Relaxed surfaces of KTi4N2O3 (R-3m)

Miller indices refer to the conventional cell with roughly a = 3.0 Å, c = 40.6 Å. A slab's termination, or an adsorbate's site, needn't be the most stable one. Unless it was free, the lattice is the bulk crystal's, which may come from another functional.

A (0001) slab (2 K, 4 N, 6 O and 8 Ti atoms), relaxed in r2SCAN+rVV10:
20
Lattice="3.0163 0 0 0 5.2244 0 0 0 28.9512" pbc="T T F"
K 0 0.016 7.871
O 1.508 4.368 9.744
O 0 1.725 9.763
Ti 0 3.454 10.81
Ti 1.508 0.89 10.864
N 1.508 2.619 12.005
N 0 5.215 12.023
Ti 0 1.756 13.125
Ti 1.508 4.337 13.122
O 1.508 0.871 14.476
O 0 3.483 14.476
Ti 1.508 2.629 15.829
Ti 0 5.21 15.826
N 0 1.75 16.928
N 1.508 4.347 16.946
Ti 1.508 0.851 18.087
Ti 0 3.512 18.141
O 0 0.017 19.188
O 1.508 2.598 19.207
K 0 1.726 21.081

A (1 0 -1 10) slab (5 K, 10 N, 15 O and 20 Ti atoms), relaxed in r2SCAN+rVV10:
50
Lattice="3.0163 0 0 0 15.9732 0 0 0 24.9768" pbc="T T F"
K 1.508 5.902 7.613
O 0 8.291 7.763
N 0 11.038 8.004
N 0 0.944 8.102
Ti 1.508 9.601 8.099
O 0 13.999 8.2
O 0 3.793 8.282
Ti 1.508 12.408 8.302
Ti 1.508 2.352 8.396
Ti 1.508 15.581 8.387
O 1.508 9.523 10.014
K 0 7.347 10.171
Ti 0 11.008 10.183
Ti 0 0.982 10.287
N 1.508 12.415 10.315
N 1.508 2.429 10.366
Ti 0 3.891 10.389
Ti 0 13.801 10.397
O 1.508 15.395 10.425
O 1.508 5.295 10.468
O 0 10.964 12.285
Ti 1.508 2.479 12.389
Ti 1.508 12.387 12.384
O 0 0.867 12.488
N 0 3.88 12.488
K 1.508 8.853 12.488
N 0 13.826 12.489
Ti 1.508 5.32 12.593
Ti 1.508 15.228 12.587
O 0 6.742 12.692
O 1.508 12.412 14.509
O 1.508 2.312 14.552
Ti 0 3.906 14.579
Ti 0 13.816 14.588
N 1.508 15.278 14.611
Ti 0 0.751 14.69
N 1.508 5.292 14.662
Ti 0 6.699 14.794
K 0 10.36 14.806
O 1.508 8.184 14.963
Ti 1.508 2.126 16.59
Ti 1.508 15.354 16.581
Ti 1.508 5.299 16.675
O 0 13.913 16.695
O 0 3.708 16.777
N 0 0.789 16.875
Ti 1.508 8.106 16.878
N 0 6.669 16.973
O 0 9.416 17.214
K 1.508 11.805 17.364

A (10-17) slab (5 K, 10 N, 15 O and 20 Ti atoms), relaxed in r2SCAN+rVV10 with the first 19 atoms held:
50
Lattice="3.0163 0 0 -1.5081 14.7131 0 0 0 27.4713" pbc="T T F"
Ti 0 5.168 11.587
N 1.508 6.528 11.925
Ti 0 7.936 12.241
K 0 11.467 12.547
O 1.508 13.595 12.535
O 1.508 9.339 12.559
Ti 1.508 0.284 12.853
N 0 1.692 13.169
Ti 1.508 3.052 13.507
O 0 4.651 13.736
Ti 1.508 6.25 13.964
N 0 7.611 14.302
Ti 1.508 9.018 14.618
O 0 10.421 14.936
K 1.508 12.549 14.924
O 0 14.677 14.912
Ti 0 1.367 15.231
N 1.508 2.774 15.547
Ti 0 4.134 15.884
K 0.001 10.56 5.939
O 1.508 11.893 7.493
Ti 0 13.058 8.21
N 1.508 14.457 8.356
Ti 1.508 1.026 8.857
O 0 2.599 9.003
N 0 5.466 9.438
Ti 1.508 4.116 9.456
K 1.508 10.257 9.691
Ti 1.508 6.806 9.959
O 0 12.548 10.06
O 0 8.205 10.165
Ti 1.508 13.991 10.49
N 1.508 0.657 10.827
Ti 0 2.019 11.131
O 1.508 3.591 11.423
O 1.508 5.712 16.043
Ti 0 7.282 16.353
N 1.508 8.648 16.632
Ti 0 10.012 16.979
O 0 1.115 17.337
O 1.508 11.454 17.419
Ti 1.508 2.511 17.501
K 0 13.783 17.872
N 0 3.841 18.037
Ti 1.508 5.199 18.012
O 0 6.695 18.5
Ti 1.508 8.231 18.583
N 0 9.527 19.082
Ti 1.508 11.018 19.285
O 0 12.055 19.809

A (10-14) slab (5 K, 10 N, 15 O and 20 Ti atoms), relaxed in r2SCAN+rVV10:
50
Lattice="3.0163 0 0 0 13.8368 0 0 0 30.0206" pbc="T T F"
O 0 0.663 7.739
Ti 1.508 1.619 8.449
N 0 3.022 8.924
K 0 12.478 9.201
Ti 1.508 4.196 9.664
O 0 5.679 10.026
O 1.508 0.809 10.189
Ti 1.508 7.074 10.723
Ti 0 2.169 10.918
N 0 8.407 10.915
N 1.508 3.44 11.519
Ti 1.508 9.654 11.607
Ti 0 4.738 12.031
O 0 11.054 11.955
K 1.508 13.137 12.286
O 1.508 6.229 12.597
O 0 1.415 12.863
Ti 0 7.752 12.998
Ti 1.508 2.734 13.448
N 1.508 9.097 13.506
N 0 4.067 14.018
Ti 0 10.447 14.015
Ti 1.508 5.356 14.582
O 1.508 11.755 14.581
K 0 0 15.01
O 0 6.918 15.01
O 1.508 2.082 15.439
Ti 1.508 8.48 15.439
Ti 0 3.389 16.006
N 0 9.77 16.002
N 1.508 4.74 16.514
Ti 1.508 11.103 16.573
Ti 0 6.085 17.023
O 0 12.422 17.158
O 1.508 7.608 17.424
K 1.508 0.7 17.734
Ti 0 9.099 17.99
O 0 2.783 18.065
Ti 1.508 4.182 18.414
N 1.508 10.396 18.501
N 0 5.43 19.106
Ti 0 11.668 19.103
Ti 1.508 6.762 19.297
O 1.508 13.027 19.832
O 0 8.158 19.994
Ti 1.508 9.641 20.356
K 0 1.359 20.82
N 0 10.815 21.097
Ti 1.508 12.218 21.572
O 0 13.174 22.282

A (10-17) slab (10 K, 20 N, 30 O and 40 Ti atoms), relaxed in r2SCAN+rVV10:
100
Lattice="6.0326 0 0 -1.5081 14.7131 0 0 0 27.4475" pbc="T T F"
O 1.512 3.864 8.024
N 1.513 6.629 8.235
Ti 0.071 5.188 8.321
Ti 2.951 5.186 8.317
N 4.529 6.549 8.323
K 0 11.489 8.444
K 3.019 11.485 8.413
Ti -0.001 7.918 8.789
Ti 3.023 7.915 8.79
O 4.526 9.328 8.894
O 1.51 9.351 8.922
O 1.517 13.694 8.966
O 4.519 13.698 8.962
Ti 4.524 0.226 9.473
Ti 1.51 0.251 9.476
N -0.018 1.655 9.595
N 3.036 1.652 9.582
Ti 1.515 2.974 9.831
Ti 4.518 3.004 9.93
O 3.033 4.659 10.249
O -0.017 4.652 10.255
Ti 1.502 6.198 10.383
Ti 4.527 6.254 10.457
N 0.013 7.632 10.741
N 3.003 7.627 10.743
Ti 1.511 9.059 11.001
Ti 4.525 9.056 11.024
K 1.51 12.463 11.24
K 4.524 12.462 11.236
O 0.005 10.42 11.302
O 3.014 10.416 11.301
O 0 14.645 11.36
O 3.018 14.65 11.356
Ti 0.013 1.393 11.746
Ti 3.005 1.394 11.74
N 1.504 2.775 11.956
N 4.527 2.768 11.99
Ti 0.003 4.114 12.321
Ti 3.011 4.108 12.303
O 1.509 5.745 12.565
O 4.524 5.723 12.579
Ti -0.019 7.334 12.742
Ti 3.037 7.332 12.75
N 1.51 8.692 13.082
N 4.523 8.712 13.082
Ti -0.008 10.108 13.377
Ti 3.022 10.112 13.392
O 1.507 11.508 13.677
O 4.525 11.523 13.676
K 0.003 13.629 13.727
K 3.013 13.633 13.72
O -0.001 1.026 13.772
O 3.017 1.041 13.771
Ti 1.502 2.437 14.055
Ti 4.532 2.441 14.07
N 0.002 3.837 14.365
N 3.014 3.857 14.366
Ti 1.487 5.217 14.697
Ti 4.543 5.215 14.705
O 0.001 6.826 14.868
O 3.016 6.804 14.883
Ti 1.513 8.44 15.145
Ti 4.521 8.435 15.127
N -0.002 9.781 15.457
N 3.02 9.774 15.491
Ti 1.519 11.155 15.708
Ti 4.511 11.156 15.701
O 1.51 2.133 16.146
O 4.519 2.129 16.146
O -0.001 12.612 16.091
O 3.016 12.617 16.088
K 0 0.087 16.211
K 3.014 0.086 16.207
Ti 0 3.493 16.424
Ti 3.013 3.49 16.446
N 1.521 4.922 16.704
N 4.511 4.917 16.707
Ti -0.003 6.295 16.99
Ti 3.022 6.351 17.064
O 1.491 7.89 17.199
O 4.542 7.897 17.193
Ti 0.006 9.545 17.517
Ti 3.009 9.574 17.617
N 1.488 10.897 17.865
N 4.542 10.894 17.853
Ti 0 12.323 17.974
Ti 3.015 12.298 17.972
O 3.014 3.198 18.526
O 1.499 13.568 18.481
O 4.53 13.564 18.486
O -0.001 3.221 18.553
Ti 1.502 4.634 18.657
Ti 4.525 4.631 18.658
K 1.506 1.064 19.035
K 4.524 1.06 19.004
N -0.004 6 19.125
Ti 1.574 7.363 19.131
Ti 4.453 7.361 19.127
N 3.011 5.92 19.212
O 3.013 8.685 19.423
